Relaxed structures from a DFT study of interstitial Si at the C core of the basal 90° Shockley partial in SiC (P63mc)

They can include metastable forms and reference structures, such as a clean host or a free molecule. Learned potentials proposed many of the starting structures, and made any amorphous part.

The defect in the perfect supercell (C448Si449, charge +2), relaxed in r2SCAN:
897
Lattice="18.6574 -20.1532 -1.5388 18.6574 20.1532 1.5388 0 0 12.3107" pbc="T T T"
Si 17.776 -17.649 0.006
C 17.771 -15.758 -0.003
Si 15.992 -15.118 0.001
Si 21.338 -15.106 0.005
C 15.994 -13.234 0.001
C 21.327 -13.224 0.001
Si 14.215 -12.597 0.002
Si 19.549 -12.595 0.001
Si 24.883 -12.59 0.003
C 14.217 -10.706 0.002
C 19.546 -10.704 0.001
C 24.876 -10.699 0.002
Si 10.663 -10.078 0.002
Si 15.993 -10.079 0.001
Si 21.322 -10.076 0.002
Si 26.651 -10.078 0.002
C 10.665 -8.191 0.002
C 15.993 -8.193 0.001
C 21.32 -8.19 0.002
C 26.647 -8.189 0.002
Si 7.114 -7.558 0.002
Si 12.443 -7.56 0.002
Si 17.769 -7.56 0.002
Si 23.095 -7.558 0.002
Si 28.42 -7.562 0.002
C 7.115 -5.661 0.002
C 12.445 -5.666 0.002
C 17.77 -5.666 0.002
C 23.094 -5.664 0.002
C 28.419 -5.666 0.002
Si 31.957 -5.057 0.002
Si 5.344 -5.036 0.002
Si 10.672 -5.041 0.002
Si 15.995 -5.042 0.002
Si 21.318 -5.04 0.002
Si 26.639 -5.042 0.002
C 10.676 -3.152 0.002
C 15.997 -3.154 0.002
C 21.318 -3.152 0.002
C 26.638 -3.152 0.002
C 31.958 -3.152 0.002
C 5.357 -3.144 0.002
Si 3.601 -2.494 0.002
Si 8.907 -2.519 0.002
Si 14.224 -2.522 0.002
Si 19.543 -2.521 0.002
Si 24.861 -2.52 0.002
Si 30.165 -2.521 0.002
C 35.057 -0.801 0.002
C 3.601 -0.597 0.002
C 8.906 -0.624 0.002
C 14.223 -0.627 0.002
C 19.545 -0.626 0.002
C 24.865 -0.625 0.002
C 30.171 -0.628 0.002
Si 0.392 0.018 0.002
Si 5.385 0.015 0.002
Si 10.682 0 0.002
Si 15.998 -0.003 0.002
Si 21.318 -0.001 0.002
Si 26.635 0 0.002
Si 31.929 0.001 0.002
C 18.665 -18.245 1.55
Si 20.457 -17.615 1.545
C 15.101 -15.74 1.541
C 20.442 -15.732 1.541
Si 18.661 -15.115 1.539
C 13.326 -13.229 1.541
C 18.658 -13.231 1.538
C 23.994 -13.221 1.542
Si 16.881 -12.596 1.54
Si 22.216 -12.591 1.541
C 11.551 -10.703 1.54
C 16.881 -10.705 1.54
C 22.211 -10.701 1.54
Si 13.328 -10.079 1.54
Si 18.657 -10.078 1.54
Si 23.987 -10.076 1.541
C 7.999 -8.189 1.54
C 13.329 -8.192 1.54
C 18.657 -8.192 1.54
C 23.983 -8.189 1.541
C 29.31 -8.193 1.541
Si 9.779 -7.559 1.54
Si 15.106 -7.56 1.54
Si 20.432 -7.559 1.54
Si 25.758 -7.559 1.541
C 9.781 -5.665 1.54
C 15.108 -5.667 1.54
C 20.432 -5.665 1.54
C 25.756 -5.665 1.54
C 31.08 -5.67 1.543
Si 8.01 -5.04 1.54
Si 13.334 -5.042 1.54
Si 18.657 -5.041 1.54
Si 23.979 -5.04 1.54
Si 29.298 -5.046 1.542
C 8.018 -3.15 1.541
C 13.336 -3.153 1.54
C 18.657 -3.153 1.54
C 23.979 -3.152 1.54
C 29.297 -3.154 1.544
Si 6.253 -2.514 1.543
Si 11.565 -2.521 1.54
Si 16.883 -2.522 1.54
Si 22.203 -2.52 1.54
Si 27.516 -2.521 1.542
C 6.252 -0.619 1.545
C 11.564 -0.626 1.54
C 16.884 -0.627 1.54
C 22.205 -0.625 1.54
C 27.522 -0.626 1.542
Si 8.029 0.004 1.542
Si 13.339 -0.003 1.54
Si 18.658 -0.003 1.54
Si 23.977 0 1.541
Si 29.288 0.001 1.546
C 2.715 1.925 1.547
C 8.017 1.892 1.542
C 13.337 1.886 1.541
C 18.66 1.887 1.54
C 23.983 1.888 1.54
C 29.308 1.887 1.542
C 34.638 1.885 1.538
Si 4.489 2.55 1.543
Si 9.793 2.521 1.541
Si 15.112 2.516 1.54
Si 20.434 2.518 1.54
Si 25.756 2.521 1.541
Si 31.078 2.523 1.544
C 4.462 4.432 1.54
C 9.784 4.415 1.541
C 15.109 4.411 1.541
C 20.436 4.414 1.54
C 25.762 4.415 1.541
C 31.091 4.412 1.541
Si 8.01 5.043 1.541
Si 13.333 5.032 1.541
Si 18.659 5.034 1.54
Si 23.985 5.038 1.541
Si 29.312 5.039 1.541
C 8.001 6.929 1.541
C 13.327 6.921 1.541
C 18.658 6.925 1.54
C 23.988 6.928 1.54
C 29.318 6.925 1.541
Si 16.881 7.548 1.54
Si 11.55 7.552 1.541
Si 22.211 7.556 1.54
Si 27.54 7.558 1.541
C 11.545 9.447 1.541
C 16.877 9.447 1.541
C 22.211 9.455 1.541
C 27.543 9.452 1.54
Si 13.319 10.062 1.541
Si 18.655 10.063 1.541
Si 23.99 10.075 1.541
C 13.314 11.954 1.541
C 18.647 11.966 1.54
C 23.99 11.967 1.54
Si 15.087 12.566 1.541
Si 20.436 12.581 1.54
C 15.084 14.47 1.54
C 20.419 14.509 1.54
Si 18.581 14.903 1.54
Si 18.544 17.193 1.54
Si 16.277 17.535 1.541
C 17.711 18.921 1.541
Si 18.683 -20.108 1.564
Si 32.758 -2.531 1.602
C 32.785 -0.632 1.577
C 1.062 -0.532 1.65
Si 34.516 0.036 1.63
Si 2.805 0.059 1.589
Si 17.769 -17.618 3.086
C 17.769 -15.734 3.081
Si 15.991 -15.109 3.081
Si 21.333 -15.107 3.081
C 15.992 -13.228 3.079
C 21.326 -13.225 3.079
Si 14.214 -12.594 3.079
Si 19.549 -12.594 3.078
Si 24.882 -12.592 3.081
C 14.216 -10.703 3.079
C 19.546 -10.704 3.079
C 24.875 -10.7 3.08
Si 10.663 -10.078 3.079
Si 15.993 -10.078 3.079
Si 21.322 -10.077 3.079
Si 26.65 -10.078 3.08
C 10.665 -8.191 3.079
C 15.993 -8.192 3.079
C 21.32 -8.19 3.079
C 26.646 -8.19 3.079
Si 7.115 -7.559 3.079
Si 12.443 -7.56 3.079
Si 17.77 -7.56 3.079
Si 23.094 -7.558 3.079
Si 28.419 -7.563 3.08
C 7.118 -5.664 3.079
C 12.445 -5.666 3.079
C 17.77 -5.666 3.079
C 23.094 -5.665 3.079
C 28.417 -5.667 3.08
Si 31.949 -5.061 3.094
Si 5.348 -5.041 3.081
Si 10.672 -5.041 3.079
Si 15.996 -5.042 3.079
Si 21.317 -5.04 3.079
Si 26.638 -5.042 3.08
C 5.376 -3.152 3.09
C 10.677 -3.153 3.079
C 15.997 -3.154 3.079
C 21.318 -3.152 3.079
C 26.637 -3.152 3.081
C 31.921 -3.168 3.117
Si 3.63 -2.51 3.111
Si 8.908 -2.519 3.08
Si 14.224 -2.522 3.079
Si 19.543 -2.521 3.079
Si 24.86 -2.52 3.08
Si 30.154 -2.524 3.098
C 3.63 -0.616 3.113
C 8.906 -0.624 3.081
C 14.224 -0.627 3.079
C 19.544 -0.626 3.079
C 24.864 -0.625 3.08
C 30.168 -0.628 3.092
C 35.544 -0.622 3.053
Si 5.394 0.013 3.096
Si 10.683 -0.001 3.08
Si 15.999 -0.003 3.079
Si 21.317 -0.001 3.079
Si 26.634 0 3.082
Si 31.924 0.009 3.113
C 5.359 1.898 3.083
C 10.676 1.888 3.08
C 15.998 1.886 3.079
C 21.321 1.888 3.079
C 26.645 1.888 3.08
C 31.97 1.891 3.086
Si 7.136 2.528 3.083
Si 12.452 2.517 3.08
Si 17.773 2.517 3.079
Si 23.095 2.52 3.079
Si 28.417 2.522 3.081
Si 33.745 2.53 3.092
C 7.121 4.42 3.08
C 12.446 4.412 3.08
C 17.772 4.412 3.079
C 23.099 4.415 3.079
C 28.426 4.414 3.08
Si 5.347 5.049 3.082
Si 10.671 5.037 3.08
Si 15.996 5.032 3.079
Si 21.323 5.036 3.079
Si 26.648 5.039 3.079
Si 31.977 5.041 3.08
C 10.664 6.925 3.08
C 15.993 6.923 3.08
C 21.323 6.928 3.079
C 26.652 6.927 3.079
Si 14.214 7.547 3.08
Si 8.888 7.558 3.08
Si 19.547 7.552 3.079
Si 24.876 7.558 3.079
Si 30.205 7.558 3.079
C 14.209 9.443 3.08
C 8.882 9.451 3.08
C 19.545 9.451 3.079
C 24.877 9.454 3.079
Si 10.656 10.07 3.08
Si 15.984 10.055 3.081
Si 21.323 10.072 3.079
Si 26.656 10.075 3.079
C 15.975 11.946 3.084
C 21.322 11.969 3.08
Si 17.75 12.548 3.102
Si 12.425 12.583 3.081
Si 23.106 12.595 3.079
C 17.729 14.445 3.119
C 23.102 14.494 3.078
Si 15.941 15.042 3.113
Si 21.332 15.117 3.09
C 21.402 17.011 3.107
C 15.869 16.926 3.181
Si 19.728 17.759 3.318
C 18.662 -18.259 4.618
Si 20.446 -17.624 4.618
C 15.101 -15.741 4.618
C 20.439 -15.736 4.618
Si 18.662 -15.107 4.618
C 13.326 -13.227 4.618
C 18.659 -13.226 4.618
C 23.992 -13.224 4.618
Si 16.881 -12.594 4.618
Si 22.216 -12.592 4.618
C 11.551 -10.702 4.618
C 16.881 -10.704 4.618
C 22.21 -10.701 4.618
Si 13.328 -10.078 4.618
Si 18.657 -10.078 4.618
Si 23.986 -10.076 4.618
C 7.999 -8.189 4.618
C 13.329 -8.192 4.618
C 18.657 -8.192 4.618
C 23.982 -8.189 4.618
C 29.308 -8.195 4.619
Si 9.779 -7.56 4.618
Si 15.107 -7.56 4.618
Si 20.432 -7.559 4.618
Si 25.756 -7.56 4.618
C 9.782 -5.665 4.618
C 15.108 -5.667 4.618
C 20.432 -5.665 4.618
C 25.754 -5.666 4.617
C 31.072 -5.675 4.626
Si 8.011 -5.041 4.619
Si 13.335 -5.042 4.618
Si 18.657 -5.041 4.618
Si 23.977 -5.04 4.618
Si 29.294 -5.047 4.623
C 8.023 -3.152 4.621
C 13.338 -3.154 4.618
C 18.658 -3.153 4.618
C 23.976 -3.152 4.617
C 29.286 -3.157 4.629
Si 6.26 -2.516 4.626
Si 11.567 -2.521 4.618
Si 16.883 -2.522 4.618
Si 22.201 -2.52 4.618
Si 27.512 -2.521 4.624
Si 32.848 -2.524 4.628
C 0.901 -0.618 4.627
C 6.26 -0.622 4.629
C 11.567 -0.626 4.618
C 16.884 -0.627 4.618
C 22.203 -0.625 4.618
C 27.52 -0.626 4.623
C 32.863 -0.627 4.619
Si 2.695 0.01 4.625
Si 8.032 0.003 4.624
Si 13.341 -0.003 4.618
Si 18.658 -0.003 4.618
Si 23.975 0 4.618
Si 29.287 0.002 4.628
Si 34.641 0.003 4.624
C 2.68 1.894 4.619
C 8.017 1.891 4.62
C 13.338 1.886 4.618
C 18.66 1.887 4.618
C 23.982 1.889 4.618
C 29.307 1.889 4.621
C 34.649 1.887 4.618
Si 4.464 2.528 4.619
Si 9.793 2.521 4.62
Si 15.112 2.516 4.618
Si 20.434 2.518 4.618
Si 25.755 2.521 4.618
Si 31.079 2.527 4.624
C 4.452 4.419 4.618
C 9.783 4.415 4.619
C 15.109 4.411 4.618
C 20.436 4.414 4.618
C 25.762 4.416 4.618
C 31.091 4.416 4.62
Si 8.009 5.041 4.619
Si 13.333 5.033 4.619
Si 18.66 5.034 4.618
Si 23.985 5.039 4.618
Si 29.311 5.041 4.619
C 8 6.928 4.619
C 13.328 6.922 4.619
C 18.659 6.925 4.618
C 23.987 6.928 4.618
C 29.317 6.927 4.618
Si 16.881 7.548 4.619
Si 11.551 7.552 4.619
Si 22.211 7.557 4.618
Si 27.54 7.559 4.618
C 11.545 9.447 4.619
C 16.88 9.445 4.619
C 22.211 9.455 4.618
C 27.543 9.452 4.618
Si 13.319 10.062 4.62
Si 18.658 10.06 4.623
Si 23.99 10.076 4.618
C 13.312 11.952 4.621
C 18.658 11.952 4.627
C 23.99 11.968 4.618
Si 15.083 12.566 4.632
Si 20.435 12.59 4.62
C 15.07 14.459 4.643
C 20.433 14.495 4.619
Si 18.66 15.105 4.63
Si 16.873 17.634 4.635
C 18.664 17.011 4.667
Si 17.769 -17.618 6.151
C 17.769 -15.734 6.156
Si 15.991 -15.109 6.155
Si 21.333 -15.107 6.155
C 15.992 -13.228 6.157
C 21.326 -13.225 6.157
Si 14.214 -12.594 6.157
Si 19.549 -12.595 6.158
Si 24.881 -12.592 6.156
C 14.216 -10.703 6.157
C 19.545 -10.704 6.158
C 24.875 -10.7 6.156
Si 10.663 -10.078 6.157
Si 15.993 -10.078 6.157
Si 21.322 -10.077 6.157
Si 26.649 -10.079 6.157
C 10.665 -8.191 6.157
C 15.993 -8.192 6.157
C 21.32 -8.19 6.157
C 26.644 -8.191 6.157
Si 7.114 -7.558 6.157
Si 12.443 -7.56 6.157
Si 17.77 -7.56 6.157
Si 23.094 -7.558 6.157
Si 28.416 -7.565 6.157
C 7.116 -5.662 6.157
C 12.446 -5.667 6.157
C 17.771 -5.666 6.157
C 23.093 -5.664 6.157
C 28.41 -5.67 6.157
Si 31.964 -5.051 6.157
Si 5.345 -5.038 6.157
Si 10.674 -5.042 6.157
Si 15.996 -5.042 6.157
Si 21.317 -5.04 6.157
Si 26.634 -5.043 6.157
C 10.681 -3.154 6.157
C 15.997 -3.154 6.157
C 21.318 -3.152 6.157
C 26.629 -3.154 6.157
C 31.965 -3.158 6.157
C 5.353 -3.146 6.157
Si 3.583 -2.513 6.157
Si 8.914 -2.52 6.157
Si 14.224 -2.522 6.157
Si 19.543 -2.521 6.157
Si 24.856 -2.52 6.157
Si 30.18 -2.523 6.157
C 3.578 -0.619 6.157
C 8.915 -0.625 6.157
C 14.224 -0.627 6.157
C 19.544 -0.626 6.157
C 24.86 -0.625 6.157
C 30.193 -0.627 6.157
C 35.542 -0.627 6.157
Si 0.008 0.012 6.157
Si 5.363 0.006 6.157
Si 10.687 -0.001 6.157
Si 15.999 -0.003 6.157
Si 21.317 -0.001 6.157
Si 26.63 0.001 6.157
Si 31.967 0.001 6.157
C 5.348 1.892 6.157
C 10.678 1.888 6.157
C 15.998 1.886 6.157
C 21.321 1.888 6.157
C 26.643 1.89 6.157
C 31.977 1.887 6.157
Si 7.129 2.524 6.157
Si 12.453 2.518 6.157
Si 17.773 2.516 6.157
Si 23.095 2.52 6.157
Si 28.415 2.524 6.157
Si 33.752 2.523 6.157
C 7.117 4.416 6.157
C 12.446 4.412 6.157
C 17.773 4.412 6.157
C 23.099 4.415 6.157
C 28.425 4.416 6.157
Si 5.343 5.043 6.157
Si 10.671 5.037 6.157
Si 15.996 5.032 6.157
Si 21.323 5.036 6.157
Si 26.647 5.04 6.157
Si 31.979 5.042 6.157
C 10.664 6.925 6.157
C 15.994 6.922 6.157
C 21.324 6.927 6.157
C 26.652 6.928 6.157
Si 14.216 7.55 6.157
Si 8.888 7.557 6.157
Si 19.547 7.551 6.158
Si 24.875 7.559 6.157
Si 30.205 7.559 6.157
C 14.213 9.446 6.157
C 19.548 9.448 6.159
C 8.882 9.451 6.157
C 24.877 9.454 6.157
Si 10.656 10.069 6.158
Si 15.99 10.062 6.159
Si 21.324 10.073 6.158
Si 26.655 10.076 6.157
C 15.988 11.954 6.161
C 21.323 11.968 6.157
Si 12.422 12.582 6.161
Si 17.763 12.585 6.16
Si 23.105 12.595 6.157
C 17.761 14.489 6.159
C 23.105 14.494 6.157
Si 15.979 15.101 6.162
Si 21.333 15.116 6.16
C 15.98 17 6.16
C 21.34 17.012 6.16
Si 19.561 17.64 6.196
Si 18.683 -20.108 7.672
C 18.665 -18.245 7.686
Si 20.457 -17.615 7.691
C 15.101 -15.74 7.695
C 20.442 -15.732 7.695
Si 18.661 -15.115 7.697
C 13.326 -13.229 7.696
C 18.658 -13.231 7.698
C 23.994 -13.221 7.694
Si 16.881 -12.596 7.696
Si 22.216 -12.592 7.695
C 11.551 -10.703 7.696
C 16.881 -10.705 7.696
C 22.211 -10.701 7.696
Si 13.328 -10.079 7.696
Si 18.657 -10.078 7.696
Si 23.986 -10.076 7.695
C 7.999 -8.189 7.696
C 13.329 -8.192 7.696
C 18.657 -8.192 7.696
C 23.983 -8.19 7.696
C 29.308 -8.195 7.695
Si 9.779 -7.56 7.696
Si 15.106 -7.56 7.696
Si 20.432 -7.559 7.696
Si 25.756 -7.56 7.696
C 9.782 -5.665 7.696
C 15.108 -5.667 7.696
C 20.432 -5.665 7.696
C 25.754 -5.666 7.697
C 31.072 -5.675 7.688
Si 8.011 -5.041 7.695
Si 13.335 -5.042 7.696
Si 18.657 -5.041 7.696
Si 23.977 -5.04 7.696
Si 29.294 -5.047 7.691
C 8.023 -3.152 7.692
C 13.338 -3.154 7.696
C 18.658 -3.153 7.696
C 23.976 -3.152 7.697
C 29.286 -3.157 7.685
Si 6.26 -2.516 7.688
Si 11.567 -2.521 7.696
Si 16.883 -2.522 7.696
Si 22.201 -2.52 7.696
Si 27.512 -2.521 7.69
Si 32.848 -2.524 7.686
C 0.901 -0.618 7.687
C 6.26 -0.622 7.685
C 11.567 -0.626 7.696
C 16.884 -0.627 7.696
C 22.203 -0.625 7.696
C 27.52 -0.626 7.691
C 32.863 -0.627 7.695
Si 2.695 0.01 7.688
Si 8.032 0.003 7.69
Si 13.341 -0.003 7.696
Si 18.658 -0.003 7.696
Si 23.975 0 7.696
Si 29.287 0.002 7.687
Si 34.641 0.003 7.691
C 2.68 1.894 7.695
C 8.017 1.891 7.694
C 13.338 1.886 7.696
C 18.66 1.887 7.696
C 23.982 1.889 7.696
C 29.307 1.889 7.693
C 34.649 1.887 7.696
Si 4.464 2.528 7.695
Si 9.793 2.521 7.695
Si 15.112 2.516 7.696
Si 20.434 2.518 7.696
Si 25.755 2.521 7.696
Si 31.079 2.527 7.69
C 4.452 4.419 7.696
C 9.783 4.414 7.695
C 15.109 4.411 7.696
C 20.436 4.414 7.696
C 25.762 4.415 7.696
C 31.091 4.416 7.695
Si 8.009 5.041 7.694
Si 13.334 5.034 7.696
Si 18.66 5.033 7.696
Si 23.985 5.039 7.696
Si 29.311 5.041 7.696
C 8 6.928 7.695
C 13.329 6.923 7.696
C 18.659 6.923 7.696
C 23.988 6.928 7.696
C 29.317 6.927 7.696
Si 16.882 7.549 7.696
Si 11.552 7.553 7.696
Si 22.212 7.557 7.696
Si 27.54 7.559 7.696
C 11.547 9.448 7.696
C 16.882 9.445 7.696
C 22.212 9.454 7.696
C 27.543 9.452 7.696
Si 13.323 10.066 7.696
Si 18.658 10.068 7.696
Si 23.99 10.076 7.696
C 13.32 11.957 7.696
C 18.657 11.964 7.696
C 23.99 11.967 7.696
Si 15.094 12.583 7.696
Si 20.436 12.593 7.696
C 15.091 14.484 7.696
C 20.435 14.495 7.696
Si 18.657 15.106 7.696
C 18.654 16.998 7.696
Si 16.874 17.63 7.696
Si 17.776 -17.649 9.23
C 17.771 -15.758 9.24
Si 15.992 -15.118 9.236
Si 21.338 -15.106 9.232
C 15.994 -13.234 9.235
C 21.327 -13.224 9.235
Si 14.215 -12.598 9.235
Si 19.549 -12.595 9.235
Si 24.882 -12.59 9.233
C 14.217 -10.706 9.235
C 19.546 -10.704 9.235
C 24.876 -10.699 9.234
Si 10.663 -10.078 9.235
Si 15.993 -10.079 9.235
Si 21.322 -10.077 9.235
Si 26.651 -10.078 9.234
C 10.665 -8.191 9.235
C 15.993 -8.193 9.235
C 21.32 -8.191 9.235
C 26.646 -8.19 9.235
Si 7.115 -7.559 9.235
Si 12.443 -7.56 9.235
Si 17.769 -7.56 9.235
Si 23.095 -7.558 9.235
Si 28.419 -7.563 9.234
C 7.117 -5.664 9.235
C 12.445 -5.666 9.235
C 17.77 -5.666 9.235
C 23.094 -5.665 9.235
C 28.417 -5.667 9.234
Si 31.949 -5.061 9.22
Si 5.348 -5.041 9.233
Si 10.672 -5.041 9.235
Si 15.996 -5.042 9.235
Si 21.317 -5.04 9.235
Si 26.638 -5.042 9.234
C 5.376 -3.152 9.224
C 10.677 -3.153 9.235
C 15.997 -3.154 9.235
C 21.318 -3.152 9.235
C 26.637 -3.152 9.233
C 31.921 -3.168 9.197
Si 3.63 -2.51 9.203
Si 8.908 -2.519 9.234
Si 14.224 -2.522 9.235
Si 19.543 -2.521 9.235
Si 24.86 -2.52 9.234
Si 30.154 -2.524 9.216
C 3.63 -0.616 9.201
C 8.906 -0.624 9.233
C 14.224 -0.627 9.235
C 19.544 -0.626 9.235
C 24.864 -0.625 9.234
C 30.168 -0.628 9.222
Si 5.394 0.013 9.217
Si 10.683 -0.001 9.234
Si 15.999 -0.003 9.235
Si 21.317 -0.001 9.235
Si 26.634 0 9.233
Si 31.924 0.009 9.201
C 5.359 1.898 9.231
C 10.676 1.888 9.234
C 15.998 1.886 9.235
C 21.321 1.888 9.235
C 26.645 1.888 9.234
C 31.97 1.891 9.228
Si 7.136 2.528 9.232
Si 12.452 2.517 9.234
Si 17.773 2.516 9.235
Si 23.095 2.52 9.235
Si 28.417 2.522 9.233
Si 33.745 2.53 9.222
C 7.121 4.419 9.234
C 12.446 4.412 9.234
C 17.773 4.412 9.235
C 23.099 4.415 9.235
C 28.426 4.414 9.234
Si 5.347 5.049 9.232
Si 10.671 5.037 9.234
Si 15.996 5.032 9.235
Si 21.323 5.036 9.235
Si 26.648 5.039 9.235
Si 31.977 5.041 9.234
C 10.664 6.925 9.234
C 15.993 6.922 9.234
C 21.324 6.927 9.235
C 26.652 6.927 9.235
Si 14.216 7.55 9.235
Si 8.888 7.557 9.234
Si 19.547 7.551 9.233
Si 24.876 7.558 9.235
Si 30.205 7.558 9.235
C 14.213 9.446 9.235
C 19.548 9.448 9.232
C 8.881 9.451 9.234
C 24.877 9.454 9.235
Si 10.656 10.069 9.234
Si 15.99 10.062 9.232
Si 21.324 10.073 9.234
Si 26.656 10.075 9.235
C 15.988 11.954 9.231
C 21.323 11.968 9.235
Si 12.422 12.582 9.231
Si 17.763 12.585 9.232
Si 23.104 12.595 9.234
C 17.761 14.489 9.233
C 23.105 14.494 9.235
Si 15.979 15.101 9.23
Si 21.333 15.116 9.231
C 15.98 17 9.232
C 21.34 17.012 9.231
Si 19.561 17.64 9.196
C 35.544 -0.622 9.261
Si 32.758 -2.531 10.712
C 32.785 -0.632 10.737
C 1.062 -0.532 10.664
Si 34.516 0.036 10.684
Si 2.806 0.059 10.725
C 15.07 14.459 10.749
C 18.664 17.011 10.725
C 18.68 -18.307 10.774
Si 20.484 -17.612 10.773
C 15.099 -15.745 10.774
C 20.443 -15.734 10.774
Si 18.661 -15.116 10.774
C 13.326 -13.23 10.774
C 18.659 -13.233 10.774
C 23.995 -13.218 10.774
Si 16.882 -12.598 10.774
Si 22.217 -12.59 10.773
C 11.551 -10.703 10.774
C 16.881 -10.707 10.774
C 22.211 -10.7 10.773
Si 13.328 -10.079 10.774
Si 18.657 -10.078 10.774
Si 23.987 -10.076 10.774
C 7.999 -8.189 10.774
C 13.329 -8.193 10.774
C 18.657 -8.192 10.774
C 23.984 -8.189 10.774
C 29.31 -8.193 10.773
Si 9.779 -7.559 10.774
Si 15.106 -7.56 10.774
Si 20.432 -7.559 10.774
Si 25.758 -7.559 10.774
C 9.781 -5.665 10.774
C 15.108 -5.667 10.774
C 20.432 -5.666 10.774
C 25.756 -5.665 10.774
C 31.08 -5.67 10.771
Si 8.01 -5.04 10.774
Si 13.334 -5.042 10.774
Si 18.657 -5.041 10.774
Si 23.979 -5.04 10.774
Si 29.298 -5.046 10.772
C 8.018 -3.15 10.773
C 13.336 -3.154 10.774
C 18.657 -3.153 10.774
C 23.979 -3.152 10.774
C 29.297 -3.154 10.77
Si 6.253 -2.514 10.771
Si 11.565 -2.521 10.774
Si 16.883 -2.522 10.774
Si 22.203 -2.52 10.774
Si 27.516 -2.521 10.773
C 6.252 -0.619 10.769
C 11.564 -0.626 10.774
C 16.884 -0.627 10.774
C 22.205 -0.625 10.774
C 27.522 -0.626 10.772
Si 8.029 0.004 10.772
Si 13.339 -0.003 10.774
Si 18.658 -0.003 10.774
Si 23.977 0 10.773
Si 29.288 0.001 10.768
C 2.715 1.925 10.767
C 8.017 1.892 10.772
C 13.337 1.886 10.773
C 18.66 1.887 10.774
C 23.983 1.888 10.774
C 29.308 1.887 10.772
C 34.638 1.885 10.776
Si 4.489 2.55 10.771
Si 9.793 2.521 10.773
Si 15.112 2.516 10.774
Si 20.434 2.518 10.774
Si 25.756 2.521 10.773
Si 31.078 2.523 10.77
C 4.462 4.432 10.774
C 9.784 4.415 10.773
C 15.109 4.411 10.773
C 20.436 4.414 10.774
C 25.762 4.415 10.774
C 31.091 4.412 10.773
Si 8.01 5.043 10.773
Si 13.333 5.033 10.773
Si 18.66 5.034 10.773
Si 23.985 5.038 10.774
Si 29.312 5.039 10.773
C 8.001 6.929 10.773
C 13.328 6.922 10.773
C 18.659 6.925 10.773
C 23.988 6.928 10.774
C 29.318 6.925 10.774
Si 16.881 7.548 10.773
Si 11.55 7.552 10.773
Si 22.211 7.556 10.773
Si 27.54 7.558 10.774
C 11.545 9.447 10.773
C 16.88 9.445 10.773
C 22.211 9.455 10.774
C 27.543 9.452 10.774
Si 13.319 10.062 10.772
Si 18.658 10.06 10.769
Si 23.99 10.076 10.774
C 13.312 11.952 10.771
C 18.658 11.952 10.765
C 23.99 11.967 10.774
Si 15.083 12.566 10.76
Si 20.435 12.59 10.771
C 20.433 14.495 10.772
Si 18.66 15.105 10.762
Si 16.874 17.634 10.757
Si 19.728 17.759 12.074
C 15.869 16.926 12.21
C 5.362 1.902 12.312
C 10.676 1.888 12.312
C 15.998 1.886 12.312
C 21.322 1.888 12.312
C 26.645 1.888 12.312
C 31.97 1.883 12.312
Si 7.139 2.529 12.312
Si 12.452 2.517 12.312
Si 17.773 2.517 12.312
Si 23.095 2.519 12.312
Si 28.418 2.521 12.312
Si 33.739 2.525 12.312
C 7.123 4.421 12.312
C 12.446 4.412 12.312
C 17.772 4.412 12.312
C 23.099 4.415 12.312
C 28.427 4.413 12.312
Si 10.671 5.037 12.312
Si 15.996 5.032 12.312
Si 21.323 5.036 12.312
Si 26.648 5.039 12.312
Si 31.977 5.04 12.312
Si 5.351 5.054 12.312
C 10.664 6.925 12.312
C 15.993 6.923 12.312
C 21.323 6.927 12.312
C 26.652 6.927 12.312
Si 14.214 7.547 12.312
Si 8.888 7.558 12.312
Si 19.547 7.552 12.312
Si 24.876 7.558 12.312
Si 30.205 7.557 12.312
C 14.209 9.443 12.312
C 8.882 9.452 12.312
C 19.545 9.451 12.312
C 24.877 9.454 12.312
Si 10.656 10.07 12.312
Si 15.984 10.055 12.31
Si 21.323 10.072 12.312
Si 26.656 10.075 12.313
C 15.975 11.946 12.307
C 21.322 11.969 12.312
Si 17.75 12.548 12.29
Si 12.425 12.583 12.311
Si 23.106 12.595 12.313
C 17.729 14.445 12.273
C 23.102 14.494 12.314
Si 15.941 15.042 12.279
Si 21.332 15.117 12.302
C 21.402 17.011 12.284
